Relaxed structures: P-4m2 HgCdTe2(100) [zincblende (110)] on R-3m CuRhO2(10-14)

2 cells of HgCdTe2(100) on 3 of CuRhO2(10-14), with [001] along [20-2-1]; the film is strained by +2.3% and +0.0% in the plane and −1.2% along its normal. The learned potential PET-MAD placed the film on the substrate, for up to three pairs of terminations. DFT then relaxed up to 6 Å on each side of the interface, with the rest of the substrate held and the rest of the film rigid, and the same atoms of each slab alone.

The interface (10 Cd, 30 Cu, 10 Hg, 60 O, 30 Rh and 20 Te atoms), relaxed in r2SCAN+rVV10:
160
Lattice="0 6.7063 0 -9.2158 0 0 0 0 57.6" pbc="T T F"
O -6.147 3.309 6.825
O -3.075 3.309 6.825
O -0.003 3.309 6.825
Rh -7.684 3.411 7.917
Rh -4.612 3.411 7.917
Rh -1.54 3.411 7.917
Cu -7.682 1.103 8.511
Cu -4.61 1.103 8.511
Cu -1.538 1.103 8.511
O -7.681 6.052 8.943
O -4.609 6.052 8.943
O -1.537 6.052 8.943
O -6.147 3.777 9.254
O -3.075 3.777 9.254
O -0.003 3.777 9.254
Rh -6.145 5.554 10.124
Rh -3.073 5.554 10.124
Rh -0.001 5.554 10.124
Cu -6.148 2.244 10.26
Cu -3.076 2.244 10.26
Cu -0.004 2.244 10.26
O -6.144 0.627 11.15
O -3.072 0.627 11.15
O -0.001 0.627 11.15
O -7.68 5.114 11.446
O -4.608 5.114 11.446
O -1.536 5.114 11.446
Rh -7.68 0.21 12.41
Rh -4.608 0.21 12.41
Rh -1.536 0.21 12.41
Cu -7.68 3.563 12.41
Cu -4.608 3.563 12.41
Cu -1.536 3.563 12.41
O -7.68 2.011 13.377
O -4.608 2.011 13.377
O -1.536 2.011 13.377
O -6.144 6.521 13.701
O -3.072 6.521 13.701
O 0 6.521 13.701
Rh -6.144 1.617 14.668
Rh -3.072 1.617 14.668
Rh 0 1.617 14.668
Cu -6.144 4.97 14.668
Cu -3.072 4.97 14.668
Cu 0 4.97 14.668
O -6.144 3.418 15.635
O -3.072 3.418 15.635
O 0 3.418 15.635
O -7.68 1.222 15.959
O -4.608 1.222 15.959
O -1.536 1.222 15.959
Rh -7.68 3.024 16.926
Rh -4.608 3.024 16.926
Rh -1.536 3.024 16.926
Cu -7.68 6.377 16.926
Cu -4.608 6.377 16.926
Cu -1.536 6.377 16.926
O -7.68 4.825 17.893
O -4.608 4.825 17.893
O -1.536 4.825 17.893
O -6.144 2.629 18.217
O -3.072 2.629 18.217
O 0 2.629 18.217
Cu -6.144 1.078 19.184
Cu -3.072 1.078 19.184
Cu 0 1.078 19.184
Rh -6.144 4.431 19.184
Rh -3.072 4.431 19.184
Rh 0 4.431 19.184
O -6.144 6.233 20.151
O -3.072 6.233 20.151
O 0 6.233 20.151
O -7.68 4.036 20.474
O -4.608 4.036 20.474
O -1.536 4.036 20.474
Cu -7.68 2.485 21.441
Cu -4.608 2.485 21.441
Cu -1.536 2.485 21.441
Rh -7.68 5.838 21.441
Rh -4.608 5.838 21.441
Rh -1.536 5.838 21.441
O -7.68 0.933 22.408
O -4.608 0.933 22.408
O -1.536 0.933 22.408
O -6.144 5.444 22.732
O -3.072 5.444 22.732
O 0 5.444 22.732
Rh -6.139 0.546 23.7
Rh -3.075 0.538 23.701
Rh -0.003 0.538 23.695
Cu -6.121 3.889 23.659
Cu -3.051 3.887 23.687
Cu -0.047 3.886 23.674
O -0.036 2.347 24.647
O -6.122 2.365 24.631
O -3.065 2.344 24.662
O -1.536 0.115 24.971
O -7.676 0.171 24.988
O -4.611 0.156 25.01
Rh -1.541 1.929 25.949
Rh -7.677 2.005 25.925
Cu -1.577 5.253 25.909
Rh -4.619 1.985 25.955
Cu -7.654 5.325 25.953
Cu -4.616 5.325 26.023
O -1.595 3.707 26.875
O -7.683 3.795 26.918
O -4.604 3.777 26.987
O -9.155 1.509 27.178
O -3.118 1.522 27.231
O -6.163 1.555 27.18
Cu -9.193 6.346 27.729
Cu -6.312 6.494 27.835
Cu -2.567 6.601 28.018
Rh -0.076 3.364 28.228
Rh -3.053 3.245 28.291
Rh -6.176 3.339 28.311
O -1.488 2.494 29.33
O -4.623 2.714 29.425
O -7.782 2.769 29.382
Te -1.289 5.259 29.685
Cd -4.488 0.606 29.811
Cd -8.998 1.023 29.997
Te -6.425 5.314 30.03
Hg -5.439 3.614 32.209
Te -3.374 1.735 32.254
Te -7.864 1.908 32.415
Hg -1.053 3.248 32.575
Cd -8.081 0.16 34.575
Cd -3.473 0.16 34.575
Te -5.777 5.215 34.575
Te -1.169 5.215 34.575
Te -8.08 1.847 36.852
Te -3.473 1.847 36.852
Hg -5.776 3.515 36.852
Hg -1.168 3.515 36.852
Cd -8.081 0.16 39.128
Cd -3.473 0.16 39.128
Te -5.777 5.215 39.128
Te -1.169 5.215 39.128
Te -8.08 1.847 41.405
Te -3.473 1.847 41.405
Hg -5.776 3.515 41.405
Hg -1.168 3.515 41.405
Cd -8.081 0.16 43.681
Cd -3.473 0.16 43.681
Te -5.777 5.215 43.681
Te -1.169 5.215 43.681
Te -8.08 1.847 45.958
Te -3.473 1.847 45.958
Hg -5.776 3.515 45.958
Hg -1.168 3.515 45.958
Te -5.774 5.266 48.218
Te -1.167 5.266 48.218
Cd -8.078 0.231 48.305
Cd -3.47 0.231 48.305
Hg -5.778 3.072 49.919
Hg -1.17 3.072 49.919
Te -8.083 1.729 50.701
Te -3.475 1.729 50.701

The strained slab of P-4m2 HgCdTe2(100) [zincblende (110)] alone (10 Cd, 10 Hg and 20 Te atoms), relaxed in r2SCAN+rVV10:
40
Lattice="0 6.7063 0 -9.2158 0 0 0 0 34.56" pbc="T T F"
Te -5.777 5.213 6.846
Te -1.17 5.213 6.845
Cd -8.082 6.522 7.667
Cd -3.473 6.522 7.668
Hg -5.775 3.707 9.207
Hg -1.167 3.709 9.207
Te -8.08 2.007 9.368
Te -3.471 2.008 9.369
Cd -8.087 0.254 11.598
Cd -3.479 0.254 11.598
Te -5.783 5.309 11.598
Te -1.175 5.309 11.598
Te -8.086 1.94 13.875
Te -3.479 1.94 13.875
Hg -5.782 3.609 13.875
Hg -1.175 3.609 13.875
Cd -8.087 0.254 16.151
Cd -3.479 0.254 16.151
Te -5.783 5.309 16.151
Te -1.175 5.309 16.151
Te -8.086 1.94 18.428
Te -3.479 1.94 18.428
Hg -5.782 3.609 18.428
Hg -1.175 3.609 18.428
Cd -8.087 0.254 20.704
Cd -3.479 0.254 20.704
Te -5.783 5.309 20.704
Te -1.175 5.309 20.704
Te -8.086 1.94 22.981
Te -3.479 1.94 22.981
Hg -5.782 3.609 22.98
Hg -1.175 3.609 22.98
Te -5.78 5.36 25.24
Te -1.173 5.36 25.24
Cd -8.084 0.325 25.327
Cd -3.476 0.325 25.327
Hg -5.784 3.166 26.941
Hg -1.176 3.166 26.941
Te -8.089 1.823 27.724
Te -3.481 1.823 27.724

The interface (10 Cd, 30 Cu, 10 Hg, 60 O, 30 Rh and 20 Te atoms), relaxed in r2SCAN+rVV10:
160
Lattice="0 6.7063 0 -9.2158 0 0 0 0 57.6" pbc="T T F"
O -6.147 3.309 7.044
O -3.075 3.309 7.044
O -0.003 3.309 7.044
Rh -7.684 3.411 8.136
Rh -4.612 3.411 8.136
Rh -1.54 3.411 8.136
Cu -7.682 1.103 8.73
Cu -4.61 1.103 8.73
Cu -1.538 1.103 8.73
O -7.681 6.052 9.162
O -4.609 6.052 9.162
O -1.537 6.052 9.162
O -6.147 3.777 9.472
O -3.075 3.777 9.472
O -0.003 3.777 9.472
Rh -6.145 5.554 10.343
Rh -3.073 5.554 10.343
Rh -0.001 5.554 10.343
Cu -6.148 2.244 10.478
Cu -3.076 2.244 10.478
Cu -0.004 2.244 10.478
O -6.144 0.627 11.369
O -3.072 0.627 11.369
O -0.001 0.627 11.369
O -7.68 5.114 11.665
O -4.608 5.114 11.665
O -1.536 5.114 11.665
Rh -7.68 0.21 12.629
Rh -4.608 0.21 12.629
Rh -1.536 0.21 12.629
Cu -7.68 3.563 12.629
Cu -4.608 3.563 12.629
Cu -1.536 3.563 12.629
O -7.68 2.011 13.596
O -4.608 2.011 13.596
O -1.536 2.011 13.596
O -6.144 6.521 13.92
O -3.072 6.521 13.92
O 0 6.521 13.92
Rh -6.144 1.617 14.887
Rh -3.072 1.617 14.887
Rh 0 1.617 14.887
Cu -6.144 4.97 14.887
Cu -3.072 4.97 14.887
Cu 0 4.97 14.887
O -6.144 3.418 15.854
O -3.072 3.418 15.854
O 0 3.418 15.854
O -7.68 1.222 16.178
O -4.608 1.222 16.178
O -1.536 1.222 16.178
Rh -7.68 3.024 17.145
Rh -4.608 3.024 17.145
Rh -1.536 3.024 17.145
Cu -7.68 6.377 17.145
Cu -4.608 6.377 17.145
Cu -1.536 6.377 17.145
O -7.68 4.825 18.111
O -4.608 4.825 18.111
O -1.536 4.825 18.111
O -6.144 2.629 18.435
O -3.072 2.629 18.435
O 0 2.629 18.435
Cu -6.144 1.078 19.402
Cu -3.072 1.078 19.402
Cu 0 1.078 19.402
Rh -6.144 4.431 19.402
Rh -3.072 4.431 19.402
Rh 0 4.431 19.402
O -6.144 6.233 20.369
O -3.072 6.233 20.369
O 0 6.233 20.369
O -7.68 4.036 20.693
O -4.608 4.036 20.693
O -1.536 4.036 20.693
Cu -7.68 2.485 21.66
Cu -4.608 2.485 21.66
Cu -1.536 2.485 21.66
Rh -7.68 5.838 21.66
Rh -4.608 5.838 21.66
Rh -1.536 5.838 21.66
O -7.68 0.933 22.627
O -4.608 0.933 22.627
O -1.536 0.933 22.627
O -6.144 5.444 22.951
O -3.072 5.444 22.951
O 0 5.444 22.951
Rh -9.21 0.544 23.919
Rh -6.147 0.539 23.919
Rh -3.075 0.539 23.913
Cu -9.183 3.883 23.866
Cu -6.127 3.887 23.902
Cu -3.129 3.884 23.88
O -9.184 2.362 24.84
O -6.142 2.347 24.877
O -3.118 2.352 24.854
O -4.609 0.121 25.189
O -7.678 0.155 25.233
O -1.533 0.175 25.211
Rh -1.535 2.014 26.124
Cu -4.653 5.253 26.125
Rh -4.62 1.943 26.166
Rh -7.685 1.986 26.173
Cu -1.5 5.345 26.208
Cu -7.668 5.329 26.259
O -4.679 3.712 27.11
O -1.535 3.796 27.147
O -7.672 3.772 27.219
O -3.015 1.542 27.366
O -0.028 1.546 27.369
O -6.189 1.542 27.455
Cu -3.087 6.425 27.917
Cu -5.712 6.532 28.107
Cu -0.167 6.592 28.209
Rh -6.119 3.279 28.548
Rh -0.034 3.31 28.519
Rh -3.155 3.354 28.46
O -4.561 2.519 29.588
O -1.648 2.785 29.614
O -7.707 2.683 29.7
Te -4.32 5.314 29.815
Hg -7.395 0.355 30.061
Hg -2.12 0.624 30.158
Te -0.178 5.167 30.229
Cd -3.932 3.006 31.777
Cd -8.256 2.947 31.977
Te -6.063 1.227 32.319
Te -1.543 1.642 32.643
Te -8.518 4.46 34.406
Te -3.91 4.46 34.406
Hg -6.214 6.129 34.406
Hg -1.606 6.129 34.406
Te -6.215 1.123 36.683
Te -1.607 1.123 36.683
Cd -8.519 2.774 36.682
Cd -3.911 2.774 36.682
Te -8.518 4.46 38.959
Te -3.91 4.46 38.959
Hg -6.214 6.129 38.959
Hg -1.606 6.129 38.959
Te -6.215 1.123 41.236
Te -1.607 1.123 41.236
Cd -8.519 2.774 41.235
Cd -3.911 2.774 41.235
Te -8.518 4.46 43.512
Te -3.91 4.46 43.512
Hg -6.214 6.129 43.512
Hg -1.606 6.129 43.512
Te -6.215 1.123 45.788
Te -1.607 1.123 45.788
Cd -8.519 2.774 45.788
Cd -3.911 2.774 45.788
Te -8.515 4.523 48.019
Te -3.907 4.523 48.019
Hg -6.208 6.231 48.179
Hg -1.6 6.231 48.179
Cd -8.515 2.348 49.745
Cd -3.907 2.348 49.745
Te -6.21 1.001 50.554
Te -1.602 1.001 50.554

The strained slab of P-4m2 HgCdTe2(100) [zincblende (110)] alone (10 Cd, 10 Hg and 20 Te atoms), relaxed in r2SCAN+rVV10:
40
Lattice="0 6.7063 0 -9.2158 0 0 0 0 34.56" pbc="T T F"
Te -8.428 4.437 6.852
Te -3.821 4.438 6.852
Hg -6.125 5.728 7.667
Hg -1.517 5.728 7.666
Cd -8.428 2.907 9.212
Cd -3.82 2.907 9.212
Te -6.124 1.242 9.339
Te -1.516 1.242 9.339
Te -8.428 4.522 11.574
Te -3.82 4.522 11.574
Hg -6.123 6.19 11.574
Hg -1.516 6.19 11.574
Te -6.124 1.184 13.851
Te -1.516 1.184 13.851
Cd -8.428 2.836 13.851
Cd -3.82 2.836 13.851
Te -8.428 4.522 16.127
Te -3.82 4.522 16.127
Hg -6.123 6.19 16.127
Hg -1.516 6.19 16.127
Te -6.124 1.184 18.404
Te -1.516 1.184 18.404
Cd -8.428 2.836 18.404
Cd -3.82 2.836 18.404
Te -8.428 4.522 20.68
Te -3.82 4.522 20.68
Hg -6.123 6.19 20.68
Hg -1.516 6.19 20.68
Te -6.124 1.184 22.957
Te -1.516 1.184 22.957
Cd -8.428 2.836 22.957
Cd -3.82 2.836 22.957
Te -8.424 4.584 25.187
Te -3.816 4.584 25.187
Hg -6.117 6.293 25.347
Hg -1.509 6.293 25.347
Cd -8.424 2.41 26.913
Cd -3.816 2.41 26.913
Te -6.12 1.063 27.722
Te -1.512 1.063 27.722
